Relaxed structures from a DFT study of Hf on Al's site next to Si on Al's site in Al2O3 (C2/m)

They can include metastable forms, forms that only their symmetry keeps from distorting, and reference structures, such as a clean host or a free molecule. Many lattices were held, and may come from another functional. Learned potentials proposed many of the starting structures, and made any amorphous part.

A supercell with the defect (38 Al, 1 Hf, 60 O and 1 Si atoms, charge -1, net moment 1 μB), relaxed in HSE06:
100
Lattice="4.5511 -7.275 5.4425 -4.5511 -7.275 -5.4425 2.7066 0 -10.9108" pbc="T T T"
Al -1.19 -7.271 -14.764
O -0.789 -7.239 -13.072
Al -1.104 -8.723 -12.013
Al -1.127 -5.805 -11.899
O 0.697 -11.725 -11.31
O 0.696 -8.64 -11.309
O 0.73 -5.804 -11.297
O 0.766 -2.908 -11.275
O -1.265 -7.239 -10.579
Al 0.601 -7.171 -9.993
Al 0.582 -4.337 -9.911
O 2.451 -13.1 -9.632
Hf 0.209 -10.183 -9.643
O 2.452 -7.266 -9.632
O 2.422 -4.369 -9.597
O 2.421 -1.447 -9.597
O 2.44 -10.183 -9.499
Al 3.369 -11.64 -9.292
Al 3.369 -8.727 -9.292
Al -2.479 -7.318 -9.276
Al 3.362 -5.82 -9.321
Al 3.34 -2.908 -9.345
O 0.268 -5.766 -8.808
O 0.285 -2.908 -8.767
O 0.276 -11.99 -8.727
O 0.277 -8.377 -8.727
O 3.858 -2.908 -7.713
O 3.805 -11.652 -7.594
O 3.805 -8.714 -7.594
O 3.762 -5.852 -7.629
O -2.153 -7.274 -7.548
Al 0.649 -11.563 -7.067
Al 0.649 -8.804 -7.066
Al 0.675 -5.871 -7.108
Al 0.721 -2.908 -7.057
O 1.6 -4.411 -6.853
O 1.599 -1.405 -6.853
O 1.603 -13.048 -6.758
O 1.603 -7.318 -6.757
O 1.708 -10.183 -6.702
Al 3.447 -4.368 -6.57
Al 3.507 -10.183 -6.464
Al 3.424 -7.286 -6.456
Al -2.489 -8.693 -6.369
Al -2.439 -5.804 -6.436
O 5.281 -7.287 -5.855
O -0.629 -11.636 -5.791
O -0.63 -8.731 -5.791
O -0.587 -5.807 -5.817
O -0.582 -2.908 -5.806
O 3.109 -2.908 -5.479
O 3.321 -11.629 -5.087
O 3.321 -8.737 -5.087
O -2.579 -7.261 -5.059
O 3.286 -5.852 -5.136
Al 5.152 -5.92 -4.551
Al 5.133 -8.754 -4.468
Al -0.723 -7.268 -4.453
Al -0.72 -4.337 -4.456
Al -0.766 -10.183 -4.425
O 1.113 -13.129 -4.115
O 1.082 -10.183 -4.108
O 1.113 -7.237 -4.115
O 1.185 -4.246 -4.084
O 1.185 -1.57 -4.084
Al 2.023 -11.647 -3.846
Al 2.023 -8.719 -3.846
Al 2.072 -5.773 -3.834
Si 2.205 -2.908 -3.66
O 4.819 -7.325 -3.365
O -1.036 -11.657 -3.304
O -1.036 -8.71 -3.303
O -1.013 -5.796 -3.339
O -1.031 -2.908 -3.302
O 2.414 -11.631 -2.129
O 2.414 -8.736 -2.129
O 2.398 -5.818 -2.106
O 2.014 -2.908 -1.983
Al 5.226 -7.22 -1.666
Al -0.685 -11.636 -1.586
Al -0.685 -8.732 -1.585
Al -0.687 -5.843 -1.621
Al -0.601 -2.908 -1.599
O 0.269 -13.084 -1.319
O 0.251 -10.184 -1.28
O 0.268 -7.283 -1.319
O 0.218 -4.419 -1.245
O 0.217 -1.398 -1.244
Al 2.107 -10.184 -0.991
Al 2.111 -7.288 -0.994
Al 2.062 -4.399 -0.927
O 3.964 -7.284 -0.375
O 1.972 -11.629 0.372
O 1.972 -8.737 0.372
O 1.972 -5.831 0.383
O 1.963 -2.908 0.415
Al 3.831 -8.754 0.986
Al 3.828 -5.824 0.988
O 3.539 -7.296 2.104
Al 3.864 -7.249 3.822

A supercell with the defect (38 Al, 1 Hf, 60 O and 1 Si atoms, charge -1, net moment 1 μB), relaxed in PBEsol:
100
Lattice="4.5511 -7.275 5.4425 -4.5511 -7.275 -5.4425 2.7066 0 -10.9108" pbc="T T T"
Al -1.182 -7.27 -14.761
O -0.759 -7.235 -13.069
Al -1.105 -8.714 -12.005
Al -1.124 -5.801 -11.901
O 0.696 -11.717 -11.293
O 0.695 -8.649 -11.293
O 0.729 -5.799 -11.289
O 0.778 -2.908 -11.269
O -1.267 -7.244 -10.594
Al 0.599 -7.171 -9.994
Al 0.582 -4.337 -9.915
O 2.443 -13.099 -9.629
Hf 0.223 -10.183 -9.65
O 2.444 -7.268 -9.629
O 2.418 -4.37 -9.584
O 2.418 -1.447 -9.584
O 2.428 -10.184 -9.498
Al 3.375 -11.639 -9.294
Al 3.375 -8.728 -9.294
Al -2.473 -7.322 -9.276
Al 3.369 -5.822 -9.319
Al 3.347 -2.908 -9.332
O 0.24 -5.767 -8.812
O 0.263 -2.908 -8.77
O 0.252 -11.992 -8.726
O 0.255 -8.375 -8.726
O 3.88 -2.909 -7.692
O 3.829 -11.651 -7.596
O 3.829 -8.716 -7.597
O 3.791 -5.857 -7.626
O -2.135 -7.273 -7.546
Al 0.644 -11.557 -7.066
Al 0.644 -8.809 -7.065
Al 0.666 -5.876 -7.112
Al 0.716 -2.908 -7.061
O 1.604 -4.415 -6.86
O 1.604 -1.401 -6.86
O 1.606 -13.044 -6.764
O 1.606 -7.323 -6.763
O 1.717 -10.183 -6.701
Al 3.446 -4.378 -6.561
Al 3.52 -10.183 -6.468
Al 3.427 -7.291 -6.459
Al -2.488 -8.692 -6.37
Al -2.438 -5.803 -6.434
O -0.63 -11.635 -5.783
O -0.63 -8.732 -5.784
O 5.28 -7.292 -5.847
O -0.586 -5.807 -5.81
O -0.58 -2.908 -5.803
O 3.086 -2.908 -5.462
O 3.284 -5.847 -5.151
O 3.321 -11.628 -5.1
O 3.321 -8.739 -5.1
O -2.578 -7.255 -5.066
Al 5.149 -5.921 -4.552
Al 5.133 -8.755 -4.473
Al -0.724 -7.266 -4.454
Al -0.717 -4.337 -4.457
Al -0.768 -10.183 -4.425
O 1.112 -13.13 -4.115
O 1.078 -10.183 -4.105
O 1.111 -7.235 -4.114
O 1.173 -4.249 -4.092
O 1.174 -1.567 -4.092
Al 2.031 -11.648 -3.847
Al 2.03 -8.718 -3.847
Al 2.079 -5.769 -3.833
Si 2.217 -2.909 -3.678
O 4.792 -7.325 -3.37
O -1.056 -11.657 -3.305
O -1.056 -8.709 -3.305
O -1.032 -5.796 -3.341
O -1.045 -2.908 -3.302
O 2.435 -11.631 -2.129
O 2.434 -8.735 -2.129
O 2.417 -5.818 -2.103
O 2 -2.907 -1.989
Al 5.217 -7.215 -1.67
Al -0.693 -11.632 -1.586
Al -0.693 -8.735 -1.585
Al -0.696 -5.846 -1.624
Al -0.586 -2.908 -1.601
O 0.271 -13.08 -1.319
O 0.257 -10.183 -1.279
O 0.27 -7.286 -1.319
O 0.221 -4.428 -1.235
O 0.221 -1.388 -1.234
Al 2.113 -10.183 -0.992
Al 2.113 -7.288 -0.992
Al 2.063 -4.399 -0.927
O 3.965 -7.284 -0.367
O 1.972 -11.628 0.364
O 1.972 -8.739 0.363
O 1.973 -5.836 0.376
O 1.961 -2.908 0.411
Al 3.834 -8.753 0.986
Al 3.827 -5.825 0.988
O 3.52 -7.295 2.101
Al 3.856 -7.244 3.819

A supercell with the defect (38 Al, 1 Hf, 60 O and 1 Si atoms, charge -1, net moment 1 μB), relaxed in RPBE:
100
Lattice="4.5511 -7.275 5.4425 -4.5511 -7.275 -5.4425 2.7066 0 -10.9108" pbc="T T T"
Al -1.183 -7.269 -14.762
O -0.742 -7.234 -13.075
Al -1.101 -8.714 -12.012
Al -1.119 -5.801 -11.906
O 0.701 -11.718 -11.293
O 0.7 -8.648 -11.292
O 0.735 -5.799 -11.286
O 0.78 -2.908 -11.265
O -1.273 -7.245 -10.598
Al 0.594 -7.171 -9.99
Al 0.576 -4.337 -9.908
O 2.439 -13.097 -9.62
Hf 0.211 -10.184 -9.642
O 2.44 -7.27 -9.62
O 2.415 -4.37 -9.58
O 2.415 -1.446 -9.58
O 2.431 -10.184 -9.493
Al 3.378 -11.639 -9.293
Al 3.378 -8.728 -9.293
Al -2.47 -7.322 -9.275
Al 3.368 -5.823 -9.319
Al 3.345 -2.908 -9.331
O 0.222 -5.766 -8.807
O 0.246 -2.908 -8.763
O 0.226 -12.001 -8.716
O 0.228 -8.366 -8.716
O 3.898 -2.908 -7.7
O 3.848 -11.651 -7.601
O 3.848 -8.716 -7.601
O 3.809 -5.857 -7.633
O -2.125 -7.272 -7.549
Al 0.644 -11.554 -7.066
Al 0.644 -8.812 -7.065
Al 0.665 -5.878 -7.113
Al 0.72 -2.908 -7.059
O 1.606 -4.418 -6.87
O 1.606 -1.398 -6.87
O 1.611 -13.042 -6.77
O 1.61 -7.325 -6.77
O 1.723 -10.183 -6.708
Al 3.451 -4.378 -6.569
Al 3.525 -10.183 -6.472
Al 3.432 -7.291 -6.464
Al -2.484 -8.691 -6.372
Al -2.433 -5.803 -6.439
O -0.625 -11.634 -5.782
O -0.625 -8.733 -5.782
O 5.286 -7.292 -5.844
O -0.58 -5.808 -5.808
O -0.574 -2.908 -5.802
O 3.074 -2.908 -5.473
O 3.278 -5.847 -5.156
O 3.316 -11.628 -5.102
O 3.316 -8.739 -5.102
O -2.582 -7.255 -5.066
Al 5.127 -8.755 -4.465
Al 5.145 -5.921 -4.548
Al -0.721 -4.338 -4.453
Al -0.772 -10.183 -4.42
Al -0.727 -7.266 -4.449
O 1.11 -13.131 -4.111
O 1.077 -10.183 -4.102
O 1.11 -7.234 -4.111
O 1.17 -4.251 -4.089
O 1.171 -1.565 -4.089
Al 2.031 -11.648 -3.847
Al 2.03 -8.718 -3.847
Al 2.081 -5.769 -3.833
Si 2.217 -2.909 -3.68
O 4.773 -7.326 -3.364
O -1.067 -11.658 -3.3
O -1.067 -8.708 -3.299
O -1.046 -5.796 -3.336
O -1.062 -2.908 -3.298
O 2.448 -11.631 -2.134
O 2.447 -8.735 -2.134
O 2.427 -5.819 -2.106
O 2.028 -2.908 -1.989
Al 5.216 -7.213 -1.671
Al -0.692 -11.632 -1.585
Al -0.692 -8.734 -1.584
Al -0.695 -5.845 -1.624
Al -0.595 -2.908 -1.601
O 0.273 -13.08 -1.321
O 0.259 -10.183 -1.281
O 0.273 -7.285 -1.321
O 0.224 -4.424 -1.243
O 0.223 -1.392 -1.242
Al 2.117 -10.183 -0.997
Al 2.117 -7.289 -0.996
Al 2.067 -4.399 -0.929
O 3.971 -7.283 -0.366
O 1.969 -11.628 0.362
O 1.969 -8.738 0.362
O 1.969 -5.836 0.377
O 1.957 -2.908 0.412
Al 3.83 -8.753 0.989
Al 3.825 -5.825 0.992
O 3.506 -7.295 2.106
Al 3.857 -7.245 3.819

A supercell with the defect (38 Al, 1 Hf, 60 O and 1 Si atoms, charge -1, net moment 1 μB), relaxed in r2SCAN:
100
Lattice="4.5511 -7.275 5.4425 -4.5511 -7.275 -5.4425 2.7066 0 -10.9108" pbc="T T T"
Al -1.188 -7.271 -14.763
O -0.785 -7.238 -13.071
Al -1.105 -8.72 -12.008
Al -1.125 -5.804 -11.899
O 0.697 -11.726 -11.308
O 0.696 -8.639 -11.308
O 0.731 -5.803 -11.295
O 0.768 -2.908 -11.273
O -1.266 -7.239 -10.58
Al 0.602 -7.171 -9.993
Al 0.583 -4.338 -9.912
O 2.45 -13.1 -9.632
Hf 0.216 -10.183 -9.641
O 2.451 -7.267 -9.632
O 2.422 -4.369 -9.596
O 2.422 -1.448 -9.595
O 2.444 -10.183 -9.499
Al 3.373 -11.641 -9.293
Al 3.373 -8.726 -9.293
Al -2.481 -7.315 -9.278
Al 3.363 -5.82 -9.321
Al 3.342 -2.908 -9.342
O 0.266 -5.766 -8.807
O 0.282 -2.908 -8.767
O 0.273 -11.995 -8.723
O 0.274 -8.372 -8.723
O 3.858 -2.908 -7.707
O 3.81 -11.652 -7.594
O 3.81 -8.715 -7.594
O 3.766 -5.853 -7.629
O -2.152 -7.274 -7.55
Al 0.649 -11.561 -7.065
Al 0.649 -8.806 -7.065
Al 0.674 -5.873 -7.108
Al 0.719 -2.908 -7.058
O 1.601 -4.412 -6.853
O 1.601 -1.404 -6.853
O 1.605 -13.047 -6.757
O 1.605 -7.32 -6.757
O 1.712 -10.183 -6.699
Al 3.447 -4.371 -6.566
Al 3.511 -10.183 -6.464
Al 3.427 -7.287 -6.456
Al -2.49 -8.694 -6.37
Al -2.439 -5.804 -6.436
O 5.282 -7.288 -5.853
O -0.63 -11.635 -5.79
O -0.63 -8.732 -5.791
O -0.587 -5.809 -5.817
O -0.581 -2.908 -5.807
O 3.101 -2.908 -5.473
O 3.321 -11.629 -5.088
O 3.321 -8.738 -5.088
O -2.58 -7.261 -5.061
O 3.286 -5.852 -5.138
Al 5.134 -8.754 -4.469
Al -0.726 -7.268 -4.454
Al 5.152 -5.92 -4.55
Al -0.719 -4.339 -4.457
Al -0.768 -10.183 -4.426
O 1.11 -13.126 -4.116
O 1.08 -10.183 -4.109
O 1.11 -7.24 -4.116
O 1.179 -4.251 -4.088
O 1.18 -1.565 -4.088
Al 2.025 -11.646 -3.847
Al 2.025 -8.72 -3.847
Al 2.07 -5.776 -3.835
Si 2.208 -2.909 -3.669
O 4.818 -7.326 -3.365
O -1.042 -11.656 -3.303
O -1.042 -8.711 -3.303
O -1.018 -5.797 -3.338
O -1.034 -2.908 -3.303
O 2.418 -11.631 -2.131
O 2.418 -8.735 -2.131
O 2.4 -5.817 -2.107
O 2.018 -2.908 -1.986
Al 5.225 -7.219 -1.665
Al -0.687 -11.635 -1.585
Al -0.687 -8.732 -1.585
Al -0.689 -5.843 -1.621
Al -0.604 -2.908 -1.599
O 0.269 -13.083 -1.319
O 0.252 -10.183 -1.28
O 0.269 -7.284 -1.319
O 0.218 -4.419 -1.247
O 0.218 -1.398 -1.246
Al 2.109 -10.183 -0.991
Al 2.112 -7.287 -0.994
Al 2.061 -4.397 -0.928
O 3.964 -7.282 -0.374
O 1.973 -11.63 0.369
O 1.973 -8.736 0.369
O 1.971 -5.831 0.381
O 1.961 -2.908 0.415
Al 3.832 -8.753 0.986
Al 3.826 -5.823 0.988
O 3.534 -7.294 2.105
Al 3.863 -7.248 3.821
